Relaxed structures from a DFT study of SiMe3(NMe2) adsorbed on bare rutile SnO2(110)

They can include metastable forms and reference structures, such as a clean host or a free molecule. Learned potentials proposed many of the starting structures, and made any amorphous part.

A slab (C5H15NO96SiSn48), relaxed in r2SCAN+rVV10 with the first 72 atoms held:
166
Lattice="11.7086 0 0 4.0184 10.9974 0 0 0 34" pbc="T T F"
O 7.163 0.916 5
O 9.784 2.749 5
O 12.405 4.582 5
O 3.318 6.415 5
O 5.939 8.248 5
O 8.56 10.081 5
Sn 5.852 0 6.164
Sn 8.473 1.833 6.164
Sn 11.095 3.666 6.164
Sn 13.716 5.498 6.164
Sn 4.628 7.331 6.164
Sn 7.25 9.164 6.164
O 9.682 0.104 6.285
O 4.644 1.728 6.286
O 12.303 1.937 6.285
O 7.265 3.561 6.286
O 3.216 3.77 6.285
O 9.886 5.394 6.286
O 5.837 5.603 6.285
O 12.507 7.226 6.286
O 8.458 7.436 6.285
O 3.42 9.059 6.286
O 11.079 9.269 6.285
O 6.041 10.892 6.286
Sn 11.706 0 6.57
Sn 2.619 1.833 6.57
Sn 5.24 3.666 6.57
Sn 7.861 5.498 6.57
Sn 10.482 7.331 6.57
Sn 13.104 9.164 6.57
O 7.163 0.916 7.616
O 9.784 2.749 7.616
O 12.405 4.582 7.616
O 3.318 6.415 7.616
O 5.939 8.248 7.616
O 8.56 10.08 7.616
O 11.706 0 8.556
O 2.619 1.833 8.556
O 5.24 3.666 8.556
O 7.861 5.499 8.556
O 10.482 7.332 8.556
O 13.103 9.165 8.556
Sn 7.163 0.916 9.634
Sn 9.784 2.749 9.634
Sn 12.405 4.582 9.634
Sn 3.317 6.415 9.634
Sn 5.939 8.248 9.634
Sn 8.56 10.081 9.634
O 9.226 0.756 9.745
O 5.099 1.077 9.744
O 11.848 2.589 9.745
O 7.72 2.91 9.744
O 2.76 4.421 9.745
O 10.341 4.743 9.744
O 5.381 6.254 9.745
O 12.962 6.576 9.744
O 8.002 8.087 9.745
O 3.875 8.409 9.744
O 10.623 9.92 9.745
O 6.496 10.242 9.744
Sn 1.308 0.916 9.898
Sn 3.929 2.749 9.898
Sn 6.551 4.582 9.898
Sn 9.172 6.415 9.898
Sn 11.793 8.248 9.898
Sn 14.414 10.081 9.898
O 11.706 0 11.166
O 2.619 1.833 11.166
O 5.24 3.666 11.166
O 7.861 5.498 11.166
O 10.482 7.331 11.166
O 13.104 9.164 11.166
O 7.13 0.901 11.727
O 9.779 2.753 11.709
O 12.401 4.586 11.713
O 3.321 6.425 11.71
O 5.964 8.274 11.736
O 8.552 10.082 11.756
Sn 8.46 1.826 12.956
Sn 11.089 3.666 12.978
Sn 13.718 5.504 12.972
Sn 4.643 7.345 12.972
O 9.639 0.161 13.121
O 12.258 1.997 13.126
O 7.302 3.505 13.139
O 3.175 3.832 13.127
O 9.923 5.336 13.142
O 5.8 5.662 13.127
O 12.548 7.172 13.139
O 3.458 9.008 13.146
Sn 7.269 9.182 13.076
O 11.041 9.322 13.148
Sn 9.842 10.982 13.059
Sn 11.7 0.004 13.24
O 4.677 1.681 13.164
Sn 2.615 1.838 13.238
Sn 5.239 3.672 13.239
Sn 7.858 5.5 13.243
Sn 10.48 7.335 13.239
O 8.421 7.487 13.155
Sn 13.102 9.168 13.24
O 6.072 10.845 13.169
O 7.185 0.92 14.322
O 9.778 2.735 14.31
O 12.407 4.577 14.316
O 3.327 6.409 14.305
O 5.933 8.23 14.351
O 8.564 10.083 14.463
O 2.584 1.881 15.249
O 10.491 7.323 15.249
O 11.664 0.032 15.258
O 5.232 3.705 15.258
O 7.851 5.488 15.264
O 13.1 9.18 15.26
Sn 7.167 0.919 16.291
Sn 9.782 2.74 16.288
Sn 12.394 4.59 16.294
Sn 3.32 6.414 16.28
Sn 5.945 8.24 16.339
O 5.157 1.076 16.529
O 9.189 0.812 16.624
O 11.803 2.649 16.618
O 7.761 2.86 16.604
O 2.71 4.483 16.605
O 10.365 4.675 16.559
O 5.33 6.302 16.607
O 13.008 6.524 16.555
O 7.969 8.133 16.615
O 3.897 8.351 16.555
O 10.614 9.991 16.619
Sn 8.546 10.114 16.593
O 6.494 10.192 16.558
Sn 1.294 0.916 16.657
Sn 3.929 2.77 16.658
Sn 6.546 4.585 16.723
Sn 9.166 6.407 16.665
Sn 11.799 8.243 16.672
Sn 14.408 10.073 16.711
O 2.619 1.83 17.832
O 10.55 7.219 17.832
O 5.225 3.66 17.881
O 7.856 5.525 17.883
O 13.099 9.144 17.882
O 4.037 10.973 17.875
H 5.377 8.971 18.543
H 6.712 7.67 18.707
H 5.896 0.914 19.037
H 10.638 9.663 18.982
N 8.595 10.242 19.059
H 4.175 1.339 19.172
C 6.095 8.441 19.185
H 9.537 8.334 19.316
C 4.939 0.632 19.477
C 9.731 9.383 19.513
H 1.904 0.909 19.645
H 5.477 7.913 19.917
Si 7.109 9.749 20.058
C 2.049 0.222 20.477
H 5.063 0.665 20.565
H 9.907 9.541 20.578
H 5.084 10.86 20.79
H 2.488 0.779 21.308
H 8.206 8.032 21.529
C 7.695 8.986 21.66
H 8.341 9.65 22.239
H 6.799 8.806 22.262

A slab (C5H15NO96SiSn48), relaxed in r2SCAN+rVV10 with the first 72 atoms held:
166
Lattice="11.7086 0 0 4.0184 10.9974 0 0 0 34" pbc="T T F"
O 7.163 0.916 5
O 9.784 2.749 5
O 12.405 4.582 5
O 3.318 6.415 5
O 5.939 8.248 5
O 8.56 10.081 5
Sn 5.852 0 6.164
Sn 8.473 1.833 6.164
Sn 11.095 3.666 6.164
Sn 13.716 5.498 6.164
Sn 4.628 7.331 6.164
Sn 7.25 9.164 6.164
O 9.682 0.104 6.285
O 4.644 1.728 6.286
O 12.303 1.937 6.285
O 7.265 3.561 6.286
O 3.216 3.77 6.285
O 9.886 5.394 6.286
O 5.837 5.603 6.285
O 12.507 7.226 6.286
O 8.458 7.436 6.285
O 3.42 9.059 6.286
O 11.079 9.269 6.285
O 6.041 10.892 6.286
Sn 11.706 0 6.57
Sn 2.619 1.833 6.57
Sn 5.24 3.666 6.57
Sn 7.861 5.498 6.57
Sn 10.482 7.331 6.57
Sn 13.104 9.164 6.57
O 7.163 0.916 7.616
O 9.784 2.749 7.616
O 12.405 4.582 7.616
O 3.318 6.415 7.616
O 5.939 8.248 7.616
O 8.56 10.08 7.616
O 11.706 0 8.556
O 2.619 1.833 8.556
O 5.24 3.666 8.556
O 7.861 5.499 8.556
O 10.482 7.332 8.556
O 13.103 9.165 8.556
Sn 7.163 0.916 9.634
Sn 9.784 2.749 9.634
Sn 12.405 4.582 9.634
Sn 3.317 6.415 9.634
Sn 5.939 8.248 9.634
Sn 8.56 10.081 9.634
O 9.226 0.756 9.745
O 5.099 1.077 9.744
O 11.848 2.589 9.745
O 7.72 2.91 9.744
O 2.76 4.421 9.745
O 10.341 4.743 9.744
O 5.381 6.254 9.745
O 12.962 6.576 9.744
O 8.002 8.087 9.745
O 3.875 8.409 9.744
O 10.623 9.92 9.745
O 6.496 10.242 9.744
Sn 1.308 0.916 9.898
Sn 3.929 2.749 9.898
Sn 6.551 4.582 9.898
Sn 9.172 6.415 9.898
Sn 11.793 8.248 9.898
Sn 14.414 10.081 9.898
O 11.706 0 11.166
O 2.619 1.833 11.166
O 5.24 3.666 11.166
O 7.861 5.498 11.166
O 10.482 7.331 11.166
O 13.104 9.164 11.166
O 7.171 0.922 11.73
O 9.775 2.743 11.727
O 12.399 4.577 11.715
O 3.319 6.416 11.715
O 5.937 8.247 11.715
O 8.567 10.086 11.716
Sn 5.858 0.005 12.996
Sn 8.473 1.833 13.027
Sn 11.087 3.661 12.992
Sn 13.714 5.498 12.973
Sn 4.628 7.332 12.983
Sn 7.251 9.166 12.973
O 4.681 1.674 13.144
O 12.264 1.991 13.144
O 3.175 3.827 13.137
O 9.923 5.341 13.143
O 5.796 5.661 13.139
O 12.546 7.17 13.134
O 8.418 7.493 13.135
O 3.459 9.002 13.138
O 11.041 9.323 13.145
O 6.081 10.836 13.132
O 9.646 0.156 13.158
Sn 2.618 1.833 13.247
O 7.301 3.509 13.155
Sn 5.239 3.666 13.247
Sn 7.861 5.501 13.247
Sn 10.482 7.332 13.248
Sn 13.103 9.163 13.246
Sn 4.019 10.996 13.246
O 9.793 2.761 14.349
O 12.414 4.591 14.313
O 3.317 6.416 14.325
O 5.939 8.249 14.325
O 8.549 10.073 14.317
O 7.15 0.911 14.355
O 2.618 1.829 15.266
O 5.22 3.684 15.266
O 7.848 5.531 15.267
O 10.482 7.331 15.268
O 13.115 9.133 15.266
O 4.048 10.966 15.265
Sn 12.415 4.591 16.289
Sn 3.321 6.417 16.306
Sn 5.935 8.246 16.305
Sn 8.547 10.073 16.295
Sn 7.158 0.912 16.362
Sn 9.793 2.76 16.358
O 9.205 0.803 16.501
O 11.837 2.656 16.549
O 7.761 2.872 16.534
O 5.102 1.008 16.569
O 2.729 4.481 16.607
O 10.401 4.711 16.562
O 5.344 6.309 16.618
O 13.009 6.527 16.613
O 7.955 8.135 16.614
O 3.912 8.354 16.619
O 10.56 9.949 16.576
O 6.523 10.18 16.621
Sn 1.305 0.922 16.712
Sn 3.926 2.741 16.706
Sn 6.557 4.577 16.689
Sn 9.178 6.414 16.713
Sn 11.787 8.25 16.712
Sn 14.409 10.087 16.681
O 11.661 0.046 17.882
O 2.611 1.84 17.892
O 5.261 3.642 17.877
O 7.887 5.453 17.885
O 10.485 7.329 17.894
O 13.089 9.201 17.881
H 7.139 0.957 18.461
H 10.048 1.856 18.551
H 9.098 3.462 18.733
C 9.844 2.765 19.138
H 10.79 3.287 19.288
H 12.157 10.787 19.381
C 7.306 0.483 19.51
H 10.394 10.927 19.667
H 6.051 2.895 19.824
H 14.287 10.87 20.433
N 7.518 1.491 20.464
C 6.344 2.318 20.714
Si 9.154 2.059 20.754
H 5.498 1.68 20.989
C 10.223 0.62 21.23
H 11.249 0.958 21.398
H 6.534 3.007 21.534
H 8.587 4.295 21.66
C 9.102 3.407 22.03
H 9.867 0.136 22.142
H 10.122 3.702 22.286
H 8.611 3.079 22.949

A slab (C5H15NO96SiSn48), relaxed in r2SCAN+rVV10 with the first 72 atoms held:
166
Lattice="11.7086 0 0 4.0184 10.9974 0 0 0 34" pbc="T T F"
O 7.163 0.916 5
O 9.784 2.749 5
O 12.405 4.582 5
O 3.318 6.415 5
O 5.939 8.248 5
O 8.56 10.081 5
Sn 5.852 0 6.164
Sn 8.473 1.833 6.164
Sn 11.095 3.666 6.164
Sn 13.716 5.498 6.164
Sn 4.628 7.331 6.164
Sn 7.25 9.164 6.164
O 9.682 0.104 6.285
O 4.644 1.728 6.286
O 12.303 1.937 6.285
O 7.265 3.561 6.286
O 3.216 3.77 6.285
O 9.886 5.394 6.286
O 5.837 5.603 6.285
O 12.507 7.226 6.286
O 8.458 7.436 6.285
O 3.42 9.059 6.286
O 11.079 9.269 6.285
O 6.041 10.892 6.286
Sn 11.706 0 6.57
Sn 2.619 1.833 6.57
Sn 5.24 3.666 6.57
Sn 7.861 5.498 6.57
Sn 10.482 7.331 6.57
Sn 13.104 9.164 6.57
O 7.163 0.916 7.616
O 9.784 2.749 7.616
O 12.405 4.582 7.616
O 3.318 6.415 7.616
O 5.939 8.248 7.616
O 8.56 10.08 7.616
O 11.706 0 8.556
O 2.619 1.833 8.556
O 5.24 3.666 8.556
O 7.861 5.499 8.556
O 10.482 7.332 8.556
O 13.103 9.165 8.556
Sn 7.163 0.916 9.634
Sn 9.784 2.749 9.634
Sn 12.405 4.582 9.634
Sn 3.317 6.415 9.634
Sn 5.939 8.248 9.634
Sn 8.56 10.081 9.634
O 9.226 0.756 9.745
O 5.099 1.077 9.744
O 11.848 2.589 9.745
O 7.72 2.91 9.744
O 2.76 4.421 9.745
O 10.341 4.743 9.744
O 5.381 6.254 9.745
O 12.962 6.576 9.744
O 8.002 8.087 9.745
O 3.875 8.409 9.744
O 10.623 9.92 9.745
O 6.496 10.242 9.744
Sn 1.308 0.916 9.898
Sn 3.929 2.749 9.898
Sn 6.551 4.582 9.898
Sn 9.172 6.415 9.898
Sn 11.793 8.248 9.898
Sn 14.414 10.081 9.898
O 11.706 0 11.166
O 2.619 1.833 11.166
O 5.24 3.666 11.166
O 7.861 5.498 11.166
O 10.482 7.331 11.166
O 13.104 9.164 11.166
O 7.156 0.928 11.728
O 9.792 2.738 11.729
O 12.414 4.569 11.727
O 3.325 6.404 11.729
O 5.929 8.259 11.728
O 8.55 10.095 11.726
Sn 5.855 0 12.986
Sn 8.474 1.833 12.997
Sn 11.093 3.665 12.99
Sn 13.716 5.5 12.99
Sn 4.628 7.331 12.997
Sn 7.248 9.162 12.986
O 9.635 0.156 13.16
O 4.676 1.677 13.203
Sn 2.62 1.832 13.24
O 12.272 1.988 13.204
O 7.311 3.509 13.16
Sn 5.252 3.675 13.223
O 3.178 3.817 13.204
O 9.928 5.338 13.168
O 5.804 5.665 13.16
O 12.545 7.168 13.168
O 8.42 7.494 13.166
O 3.452 8.999 13.16
O 11.038 9.325 13.166
O 6.078 10.844 13.203
Sn 15.712 10.989 13.223
Sn 7.867 5.502 13.26
Sn 10.482 7.331 13.259
Sn 13.098 9.16 13.26
O 9.794 2.742 14.35
O 12.41 4.575 14.339
O 3.321 6.404 14.35
O 8.557 10.086 14.332
O 7.154 0.921 14.351
O 5.937 8.258 14.351
O 5.287 3.701 15.256
O 7.871 5.506 15.301
O 10.48 7.335 15.3
O 13.093 9.158 15.301
O 15.676 10.966 15.257
O 2.622 1.829 15.354
Sn 7.167 0.919 16.337
Sn 9.784 2.747 16.335
Sn 12.392 4.601 16.314
Sn 3.321 6.415 16.335
Sn 5.935 8.245 16.337
Sn 8.58 10.052 16.303
Sn 1.234 0.866 16.579
Sn 4.003 2.802 16.578
O 7.754 2.859 16.645
O 3.912 8.36 16.645
O 9.201 0.807 16.66
O 5.092 1.026 16.676
O 11.844 2.63 16.668
O 2.723 4.439 16.667
O 10.381 4.677 16.659
O 5.343 6.296 16.66
O 13.011 6.516 16.659
O 7.953 8.144 16.662
O 10.588 9.987 16.662
O 6.547 10.231 16.676
Sn 6.586 4.602 16.75
Sn 9.178 6.417 16.752
Sn 11.789 8.243 16.752
Sn 14.384 10.055 16.75
O 5.241 3.622 17.898
O 10.48 7.336 17.938
O 4.058 10.981 17.898
O 2.581 1.889 18.02
O 7.873 5.505 17.951
O 13.094 9.156 17.951
H 4.779 0.9 19.026
H 6.792 10.487 19.024
Si 2.29 2.307 19.56
H 11.777 1.234 19.679
H 11.696 2.991 19.657
H 4.055 4.031 19.672
H 2.429 4.706 19.657
C 4.694 1.004 20.105
C 12.239 2.14 20.082
C 3.047 3.906 20.079
C 6.72 10.601 20.104
H 5.104 1.971 20.39
H 5.671 10.542 20.387
N 3.252 0.938 20.494
H 5.231 0.196 20.605
H 7.298 9.822 20.604
H 12.112 2.198 21.165
H 3.041 4.044 21.162
C 3.141 1.095 21.966
H 2.095 1.031 22.259
H 3.553 2.057 22.26
H 3.703 0.295 22.45
